Relaxed structures from a DFT study of one W atom on free-standing monolayer h-BN with a single B vacancy whose 3 rim atoms are replaced by O

They can include metastable forms and reference structures, such as a clean host or a free molecule. Learned potentials proposed many of the starting structures, and made any amorphous part.

A slab (B35N33O3W, net moment 2 μB), relaxed in r2SCAN+rVV10:
72
Lattice="14.9964 0 0 -7.4982 12.9873 0 0 0 14" pbc="T T F"
B 4.992 0.005 5.735
B 7.488 0.006 5.738
B 9.985 0.005 5.735
N 2.451 1.426 5.726
N 4.978 1.446 5.734
N 7.488 1.449 5.736
N 9.999 1.446 5.734
N 12.526 1.426 5.726
O -0.01 1.548 5.727
B -1.232 2.183 5.731
B 1.212 2.183 5.731
B 3.716 2.156 5.733
B 6.233 2.169 5.737
B 8.743 2.169 5.737
B 11.261 2.156 5.733
N -1.26 3.622 5.732
N 1.24 3.622 5.731
N 3.732 3.604 5.735
N 6.237 3.612 5.738
N 8.74 3.612 5.738
N 11.244 3.604 5.735
B -0.01 4.343 5.736
B 2.491 4.337 5.736
B 4.985 4.33 5.739
B 7.488 4.334 5.74
B 9.991 4.33 5.739
B 12.486 4.337 5.737
N -2.51 5.778 5.741
N -0.01 5.782 5.74
N 2.491 5.778 5.74
N 4.99 5.777 5.741
N 7.488 5.779 5.741
N 9.987 5.777 5.741
B -1.261 6.5 5.743
B 1.241 6.5 5.742
B 3.74 6.498 5.742
B 6.241 6.504 5.742
B 8.736 6.504 5.742
B 11.236 6.498 5.743
N -3.759 7.94 5.743
N -1.26 7.942 5.744
N 1.24 7.942 5.744
N 3.739 7.94 5.742
N 6.243 7.952 5.74
N 8.734 7.952 5.741
B -2.509 8.661 5.744
B -0.01 8.663 5.744
B 2.489 8.661 5.743
B 4.987 8.661 5.74
B 7.488 8.69 5.739
B 9.989 8.661 5.741
N -5.001 10.102 5.736
N -2.505 10.104 5.741
N -0.01 10.106 5.742
N 2.485 10.104 5.74
N 4.981 10.102 5.735
N 7.488 10.151 5.732
B -6.233 10.846 5.736
B -3.751 10.823 5.738
B -1.258 10.828 5.741
B 1.238 10.828 5.741
B 3.731 10.823 5.737
B 6.213 10.846 5.736
O -6.172 12.221 5.732
O 6.152 12.221 5.733
N -3.751 12.267 5.732
N -1.258 12.271 5.737
N 1.238 12.271 5.737
N 3.731 12.267 5.732
B -5.012 12.962 5.732
B 4.992 12.962 5.732
W -0.004 0.013 8.274

A slab (B35N33O3W), relaxed in r2SCAN+rVV10:
72
Lattice="14.9964 0 0 -7.4982 12.9873 0 0 0 14" pbc="T T F"
N 2.452 1.417 5.723
N 4.979 1.437 5.732
N 7.49 1.44 5.738
N 10 1.437 5.737
N 12.527 1.417 5.728
O -0.009 1.538 5.728
B 3.717 2.147 5.729
B 11.262 2.147 5.735
B -1.23 2.173 5.732
B 1.213 2.173 5.728
B 6.234 2.159 5.736
B 8.745 2.159 5.739
N -1.259 3.612 5.731
N 1.241 3.612 5.728
N 3.733 3.594 5.73
N 6.238 3.602 5.734
N 8.741 3.602 5.738
N 11.246 3.594 5.737
B -0.009 4.334 5.733
B 2.492 4.327 5.731
B 4.987 4.321 5.733
B 7.49 4.325 5.737
B 9.992 4.321 5.739
B 12.487 4.327 5.737
N -2.509 5.769 5.739
N -0.009 5.773 5.737
N 2.492 5.769 5.733
N 4.991 5.767 5.733
N 7.49 5.77 5.735
N 9.988 5.767 5.738
B -1.259 6.491 5.74
B 1.242 6.491 5.737
B 3.742 6.489 5.734
B 6.242 6.495 5.734
B 8.737 6.495 5.737
B 11.238 6.489 5.74
N -3.758 7.931 5.739
N -1.258 7.933 5.741
N 1.241 7.933 5.739
N 3.74 7.931 5.735
N 6.244 7.943 5.732
N 8.735 7.943 5.734
B -2.507 8.652 5.741
B -0.009 8.654 5.742
B 2.49 8.652 5.739
B 4.989 8.652 5.734
B 7.49 8.681 5.732
B 9.991 8.652 5.736
N -5 10.092 5.731
N -2.504 10.095 5.739
N -0.009 10.097 5.742
N 2.487 10.095 5.739
N 4.983 10.092 5.731
N 7.49 10.142 5.726
B -6.232 10.836 5.731
B -3.75 10.814 5.735
B -1.256 10.819 5.741
B 1.239 10.819 5.741
B 3.732 10.814 5.736
B 6.215 10.836 5.732
O -6.171 12.212 5.727
O 6.154 12.212 5.733
N -3.75 12.257 5.73
N -1.257 12.262 5.738
N 1.24 12.262 5.74
N 3.733 12.257 5.734
B -5.01 12.952 5.729
B -2.505 12.983 5.734
B -0.009 12.984 5.74
B 2.488 12.983 5.738
B 4.993 12.952 5.734
W -0.001 0.004 8.277

A slab (B35N33O3W), relaxed in r2SCAN+rVV10:
72
Lattice="14.9964 0 0 -7.4982 12.9873 0 0 0 14" pbc="T T F"
N 2.441 1.409 5.623
N 4.968 1.432 5.627
N 7.478 1.435 5.628
N 9.989 1.433 5.627
N 12.516 1.411 5.621
O -0.023 1.532 5.605
B 3.705 2.139 5.627
B 11.252 2.141 5.626
B -1.24 2.163 5.619
B 1.196 2.155 5.634
B 6.223 2.155 5.628
B 8.734 2.155 5.629
N -1.272 3.606 5.626
N 1.229 3.606 5.644
N 3.725 3.589 5.628
N 6.228 3.598 5.629
N 8.73 3.598 5.63
N 11.234 3.59 5.628
B -0.027 4.332 5.643
B 2.486 4.325 5.648
B 4.977 4.316 5.63
B 7.479 4.321 5.631
B 9.981 4.316 5.631
B 12.474 4.322 5.63
N -2.521 5.765 5.633
N -0.021 5.77 5.627
N 2.481 5.767 5.627
N 4.98 5.763 5.632
N 7.478 5.766 5.633
N 9.977 5.763 5.633
B -1.272 6.488 5.63
B 1.231 6.489 5.628
B 3.732 6.486 5.63
B 6.231 6.491 5.633
B 8.726 6.491 5.634
B 11.226 6.485 5.634
N -3.769 7.927 5.634
N -1.27 7.929 5.629
N 1.23 7.929 5.626
N 3.729 7.928 5.628
N 6.233 7.939 5.633
N 8.724 7.939 5.634
B -2.519 8.648 5.632
B 2.479 8.649 5.628
B 4.978 8.649 5.631
B 9.979 8.648 5.634
B -0.02 8.65 5.628
B 7.478 8.68 5.634
N -5.011 10.088 5.633
N -2.515 10.09 5.631
N -0.02 10.092 5.628
N 2.475 10.09 5.628
N 4.972 10.089 5.63
N 7.478 10.139 5.633
B -6.244 10.838 5.633
B -3.762 10.809 5.631
B -1.268 10.814 5.63
B 1.228 10.814 5.628
B 3.722 10.81 5.628
B 6.205 10.838 5.63
O -6.181 12.207 5.632
O 6.142 12.207 5.627
N -3.761 12.252 5.628
N -1.268 12.257 5.628
N 1.228 12.257 5.628
N 3.722 12.253 5.627
B -5.026 12.943 5.628
B 4.987 12.945 5.625
B -2.517 12.977 5.628
B -0.02 12.98 5.628
B 2.478 12.978 5.627
W 1.329 3.729 8.395

A slab (B35N33O3W, net moment 4 μB), relaxed in r2SCAN+rVV10:
72
Lattice="14.9964 0 0 -7.4982 12.9873 0 0 0 14" pbc="T T F"
B 5 0 5.73
B 7.497 0.001 5.732
B 9.993 0 5.731
N 2.46 1.421 5.725
N 4.986 1.442 5.73
N 7.497 1.444 5.731
N 10.008 1.442 5.73
N 12.534 1.421 5.726
O -0.001 1.543 5.731
B -1.223 2.178 5.731
B 1.22 2.178 5.73
B 3.724 2.151 5.729
B 6.242 2.164 5.731
B 8.752 2.164 5.732
B 11.27 2.151 5.73
N -1.251 3.617 5.729
N 1.249 3.617 5.728
N 3.741 3.599 5.73
N 6.245 3.607 5.731
N 8.748 3.607 5.731
N 11.253 3.599 5.73
B -2.502 4.332 5.731
B -0.001 4.338 5.731
B 2.499 4.332 5.731
B 4.994 4.325 5.731
B 7.497 4.329 5.731
B 10 4.325 5.732
N -2.502 5.773 5.731
N -0.001 5.777 5.732
N 2.499 5.773 5.731
N 4.998 5.772 5.731
N 7.497 5.774 5.731
N 9.995 5.772 5.731
B -1.252 6.495 5.733
B 1.25 6.495 5.733
B 3.749 6.493 5.732
B 6.249 6.499 5.731
B 8.745 6.499 5.731
B 11.245 6.493 5.732
N -3.75 7.935 5.731
N -1.251 7.937 5.733
N 1.248 7.937 5.733
N 3.747 7.935 5.731
N 6.251 7.947 5.73
N 8.742 7.947 5.73
B -4.999 8.656 5.73
B -2.5 8.657 5.733
B -0.001 8.658 5.734
B 2.497 8.657 5.733
B 4.996 8.656 5.731
B 7.497 8.686 5.73
N -4.993 10.097 5.727
N -2.497 10.099 5.731
N -0.001 10.101 5.733
N 2.494 10.099 5.732
N 4.99 10.097 5.729
N 7.497 10.146 5.725
B -6.225 10.841 5.73
B -3.743 10.818 5.73
B -1.249 10.823 5.733
B 1.246 10.823 5.733
B 3.74 10.818 5.732
B 6.222 10.841 5.731
O -6.164 12.216 5.73
O 6.161 12.216 5.731
N -3.743 12.262 5.727
N -1.25 12.266 5.731
N 1.247 12.266 5.732
N 3.74 12.262 5.729
B -5.003 12.957 5.73
B 5 12.957 5.731
W -0.001 0 8.275

A slab (B35N33O3W), relaxed in r2SCAN+rVV10:
72
Lattice="14.9964 0 0 -7.4982 12.9873 0 0 0 14" pbc="T T F"
O -6.067 12.156 5.387
W -6.806 12.581 6.853
B 2.492 0.102 7.838
B 8.65 10.766 7.836
N -5.049 10.093 7.949
B -3.803 10.846 7.948
O 0.054 1.531 8.01
O 6.193 12.164 8.009
N -3.774 12.301 7.95
N 12.562 1.398 8.078
B -1.205 2.17 8.105
N -2.537 10.115 8.077
B 5.01 12.935 8.105
B 4.972 0.005 8.169
N 10.021 1.43 8.217
B 11.28 2.138 8.169
N -1.237 3.598 8.228
N 11.264 3.583 8.216
B -2.497 4.324 8.233
N -3.768 7.937 8.191
N -1.271 7.944 8.249
B -2.527 8.673 8.16
B 9.973 8.667 8.168
N -0.024 10.104 8.249
B -1.283 10.828 8.16
N 3.757 12.248 8.228
N -1.266 12.271 8.192
B 2.498 12.976 8.233
N 7.503 1.439 8.312
B 1.28 2.213 8.295
B 8.757 2.155 8.294
N 8.756 3.595 8.349
B 0 4.346 8.348
B 10.004 4.315 8.293
N -2.505 5.766 8.257
N 9.997 5.759 8.311
B -1.264 6.504 8.291
B 11.237 6.495 8.253
B -0.021 8.663 8.3
B 1.227 10.819 8.291
B 3.728 10.803 8.348
B 6.216 10.761 8.293
N 1.246 12.262 8.257
B -0.013 12.984 8.254
N 4.992 1.446 8.361
N 2.492 1.475 8.382
B 6.245 2.158 8.397
N 1.245 3.629 8.443
N -0.012 5.78 8.377
B 8.745 6.489 8.396
N 1.231 7.94 8.418
N 8.736 7.93 8.359
N 2.48 10.096 8.376
N 4.972 10.083 8.442
N 7.46 10.08 8.38
B 3.747 2.171 8.477
N 6.251 3.601 8.504
B 7.502 4.319 8.457
N 7.499 5.762 8.503
B 1.239 6.5 8.459
B 4.985 8.637 8.549
B 7.485 8.646 8.475
B 2.482 8.653 8.459
N 3.747 3.614 8.588
B 2.504 4.34 8.55
B 5.001 4.325 8.577
N 2.488 5.779 8.564
N 4.993 5.768 8.613
B 3.742 6.49 8.593
B 6.246 6.482 8.577
N 3.731 7.932 8.563
N 6.236 7.924 8.587

A slab (B35N33O3W), relaxed in r2SCAN+rVV10:
72
Lattice="14.9964 0 0 -7.4982 12.9873 0 0 0 14" pbc="T T F"
O -6.005 12.561 5.634
B 2.53 0.036 6.364
B 6.222 10.728 6.719
N -3.761 12.257 6.717
N 2.483 1.453 6.781
N 4.974 10.079 6.827
N 4.989 1.435 6.873
B 1.259 2.181 6.89
B 3.741 2.161 6.886
B 6.243 2.151 6.946
N 3.741 7.922 6.944
N 6.241 7.914 6.919
B 4.987 8.634 6.894
B -3.754 10.831 6.947
N -1.255 12.261 6.946
B -2.513 12.974 6.85
N 7.497 1.434 6.994
O -0.001 1.499 7
B 8.75 2.151 7.044
N -1.246 3.606 7.036
N 1.243 3.606 6.964
N 3.744 3.602 6.958
N 6.245 3.595 6.969
N 8.748 3.595 7.025
N 11.25 3.602 7.038
B -0.001 4.336 7.001
B 2.502 4.327 6.961
B 4.998 4.317 6.963
B 7.497 4.313 6.998
B 9.996 4.317 7.034
B 12.492 4.327 7.039
N -2.497 5.765 7.032
N -0.001 5.772 7.001
N 2.495 5.765 6.97
N 4.994 5.758 6.956
N 7.497 5.756 7.001
N 10 5.758 7.046
B -1.252 6.494 7.021
B 1.249 6.494 6.982
B 3.746 6.482 6.957
B 6.245 6.474 6.958
B 8.749 6.474 7.045
B 11.248 6.482 7.046
N -1.251 7.935 7.022
N 1.248 7.935 6.98
B 7.497 8.614 7
B -2.501 8.658 7.031
B -0.001 8.658 7
B 2.498 8.658 6.97
N -2.504 10.101 6.981
N -0.001 10.098 6.998
N 2.501 10.1 7.017
N 7.497 10.055 6.998
B -1.252 10.82 6.966
B 1.25 10.82 7.028
N 1.253 12.261 7.044
W 7.496 12.326 7
B -0.001 12.979 6.994
N 10.004 1.435 7.117
B 11.253 2.161 7.107
B 13.734 2.181 7.108
N -3.744 7.922 7.059
N 8.753 7.915 7.085
B 10.007 8.635 7.109
B 3.751 10.831 7.051
B 2.51 12.975 7.141
N 12.51 1.453 7.214
N -4.977 10.08 7.174
B 8.771 10.728 7.281
N 3.758 12.258 7.278
B 12.463 0.037 7.632
O 6.001 12.565 8.366

A slab (B35N33O3W), relaxed in r2SCAN+rVV10:
72
Lattice="14.9964 0 0 -7.4982 12.9873 0 0 0 14" pbc="T T F"
O -5.725 12.608 5.91
O 5.763 12.717 5.937
W 7.529 12.456 6.752
B 2.593 0.034 6.935
B 12.404 0.076 6.938
O -0.009 1.504 7.344
N 2.485 1.452 7.366
N 12.505 1.464 7.442
B 1.271 2.188 7.442
N -3.748 12.254 7.387
N 3.753 12.266 7.351
B 13.72 2.196 7.478
B 2.511 12.974 7.549
N 4.99 1.433 7.594
N 10.007 1.436 7.631
B 3.741 2.157 7.58
B 11.253 2.163 7.645
N 1.245 3.604 7.633
B -3.776 10.827 7.62
B 3.79 10.833 7.554
N 1.258 12.258 7.643
B -2.507 12.97 7.552
N 7.498 1.43 7.702
B 6.243 2.146 7.708
B 8.753 2.147 7.731
N -1.244 3.61 7.665
N 3.741 3.593 7.726
B 0.002 4.34 7.697
B 2.505 4.329 7.72
N -2.515 10.103 7.71
N 0.006 10.098 7.696
N 2.528 10.106 7.659
N 5.048 10.12 7.741
B -1.254 10.816 7.677
B 1.265 10.817 7.655
N -1.252 12.257 7.653
B 0.003 12.974 7.67
N 6.245 3.587 7.814
N 8.753 3.587 7.843
N 11.256 3.598 7.793
B 4.995 4.308 7.819
B 12.494 4.332 7.773
N -2.496 5.771 7.842
N 0.004 5.774 7.776
N 2.502 5.769 7.791
B -1.249 6.499 7.81
B 1.257 6.5 7.782
B 3.756 6.492 7.847
N -1.25 7.94 7.8
N 1.26 7.941 7.772
N 3.764 7.939 7.833
B -2.506 8.663 7.807
B 0.005 8.66 7.752
B 2.517 8.666 7.755
N -5.031 10.118 7.829
B 6.353 10.786 7.769
B 8.669 10.79 7.843
B 7.498 4.303 7.889
B 10.002 4.31 7.87
N 4.992 5.747 7.894
N 10.008 5.748 7.946
B 11.247 6.492 7.905
N -3.753 7.938 7.898
B 5.018 8.667 7.881
B 9.989 8.663 7.949
N 7.499 5.742 7.988
B 6.242 6.457 7.976
B 8.758 6.456 8.008
N 6.239 7.893 8.021
N 8.765 7.892 8.062
B 7.502 8.563 8.09
N 7.504 9.984 8.082

A slab (B35N33O3), relaxed in r2SCAN+rVV10:
71
Lattice="14.9964 0 0 -7.4982 12.9873 0 0 0 14" pbc="T T F"
B 4.991 0.004 13.977
B 7.488 0.006 13.97
B 9.986 0.004 13.977
N 2.45 1.425 13.989
N 4.977 1.446 13.978
N 7.488 1.449 13.972
N 9.999 1.446 13.978
N 12.527 1.425 13.99
O -0.01 1.549 13.99
B -1.227 2.179 13.989
B 1.207 2.179 13.989
B 3.713 2.155 13.983
B 6.232 2.168 13.975
B 8.744 2.168 13.975
B 11.263 2.155 13.983
N -1.26 3.621 13.983
N 1.24 3.621 13.983
N 3.732 3.603 13.979
N 6.237 3.612 13.976
N 8.74 3.612 13.976
N 11.245 3.603 13.98
B -0.01 4.343 13.979
B 2.49 4.336 13.978
B 4.985 4.33 13.977
B 7.488 4.334 13.976
B 9.992 4.33 13.977
B 12.487 4.336 13.979
N -2.51 5.778 13.973
N -0.01 5.782 13.971
N 2.49 5.778 13.973
N 4.99 5.777 13.977
N 7.488 5.779 13.979
N 9.987 5.777 13.977
B -1.261 6.5 13.97
B 1.241 6.5 13.969
B 3.74 6.498 13.974
B 6.241 6.504 13.98
B 8.736 6.504 13.98
B 11.237 6.498 13.975
N -3.759 7.94 13.975
N -1.259 7.942 13.966
N 1.24 7.942 13.965
N 3.739 7.94 13.974
N 6.243 7.953 13.985
N 8.734 7.953 13.985
B -2.509 8.662 13.97
B -0.01 8.663 13.964
B 2.489 8.662 13.97
B 4.987 8.662 13.982
B 7.488 8.693 13.989
B 9.989 8.662 13.983
N -5.001 10.102 13.987
N -2.505 10.104 13.972
N -0.01 10.106 13.964
N 2.485 10.104 13.971
N 4.981 10.102 13.986
N 7.488 10.152 13.995
B -3.752 10.824 13.981
B -1.258 10.828 13.968
B 1.238 10.828 13.967
B 3.732 10.824 13.981
B -6.234 10.852 13.994
B 6.214 10.852 13.994
O -6.171 12.22 13.995
O 6.151 12.22 13.996
N -3.752 12.267 13.983
N -1.258 12.271 13.97
N 1.238 12.271 13.97
N 3.732 12.267 13.983
B -5.017 12.959 13.991
B 4.998 12.959 13.991
